Relaxed point defects in Li3Tl2InCd6Te4Se8 (P2)

Each is one defect in a periodic cell, named by the atoms that it adds and removes. Nearby atoms may have rearranged, and its site needn't be the most stable one. Unless it was free, the lattice is the bulk crystal's, which may come from another functional.

One Cd vacancy (Cd23In4Li12Se32Te16Tl8), relaxed in r2SCAN+rVV10:
95
Lattice="-12.397 0 -0.013 -18.6041 0 12.339 -24.7939 18.4445 -0.026" pbc="T T T"
Li -12.387 0.044 -0.001
Cd -18.586 6.296 0.021
Cd -24.812 12.236 0.017
Cd -18.577 12.247 0.009
Li -6.033 0.137 0.051
Te -16.743 1.979 1.221
Te -10.779 1.74 1.353
Se -20.237 4.828 1.477
Se -16.964 7.77 1.5
Se -26.325 10.681 1.525
Se -29.427 13.744 1.518
Se -23.237 13.79 1.479
Te -32.328 16.792 1.469
Te -26.182 16.764 1.499
Se -24.03 6.958 1.567
Se -20.155 10.732 1.556
Se -13.349 5.29 1.777
Tl -15.508 0.067 2.981
Tl -18.587 3.276 2.959
Cd -18.601 9.124 3.048
Cd -27.89 12.185 3.036
Li -37.205 15.001 3.048
Tl -34.074 18.43 3.018
Cd -21.904 6.134 3.103
Cd -24.928 9.024 3.071
Cd -21.763 12.258 3.052
Li -31.014 14.994 3.054
Cd -15.464 6.375 3.191
Tl -12.211 3.216 3.295
Se -20.288 7.732 4.522
Se -23.328 10.657 4.47
Te -29.589 16.795 4.54
Se -17.054 4.813 4.593
Se -29.524 10.74 4.552
Se -32.592 13.733 4.595
Se -26.364 13.716 4.588
Te -35.805 16.774 4.577
Te -20.111 1.664 4.73
Te -14.038 1.712 4.824
Se -26.434 7.815 4.845
Se -23.145 4.71 4.929
Cd -18.677 6.289 6.102
Cd -34.103 9.328 6.091
Cd -37.207 12.169 6.075
Cd -31.043 12.221 6.139
In -40.288 15.222 6.079
In -34.118 15.206 6.139
Li -43.384 18.421 6.136
Li -12.431 0.004 6.158
Li -15.531 3.562 6.167
Li -21.549 3.375 6.285
Cd -24.822 6.273 6.27
Cd -28.023 9.389 6.264
Te -23.215 1.643 7.53
Te -16.99 1.665 7.485
Se -35.659 13.696 7.62
Se -41.878 13.79 7.603
Se -26.389 4.76 7.739
Se -20.124 4.78 7.704
Se -29.505 7.746 7.674
Se -23.202 7.808 7.677
Se -32.535 10.71 7.715
Te -44.799 16.743 7.683
Te -38.574 16.719 7.676
Se -26.353 10.794 7.753
Tl -15.471 0.007 9.233
Cd -34.014 6.369 9.236
Cd -37.193 9.208 9.207
Cd -34.116 12.223 9.211
Cd -40.365 12.32 9.19
Li -37.185 14.949 9.225
Li -43.406 14.995 9.238
Tl -21.684 0.006 9.286
Tl -24.783 3.231 9.285
Tl -30.818 3.346 9.271
Cd -28.046 6.164 9.271
Cd -31.158 9.024 9.296
Se -38.776 7.714 10.736
Se -41.972 10.765 10.667
Se -23.237 4.855 10.786
Se -35.691 10.751 10.759
Se -44.97 13.718 10.78
Se -38.77 13.721 10.794
Te -48.219 16.757 10.775
Te -42.003 16.784 10.76
Te -20.131 1.73 10.949
Se -29.62 4.957 10.932
Te -26.391 1.669 11.021
Se -32.479 7.562 10.962
Cd -40.012 9.648 11.902
Li -33.7 3.938 12.113
Li -27.961 3.601 12.195
Cd -34.031 9.233 12.174
In -46.499 15.199 12.3
In -40.275 15.247 12.29
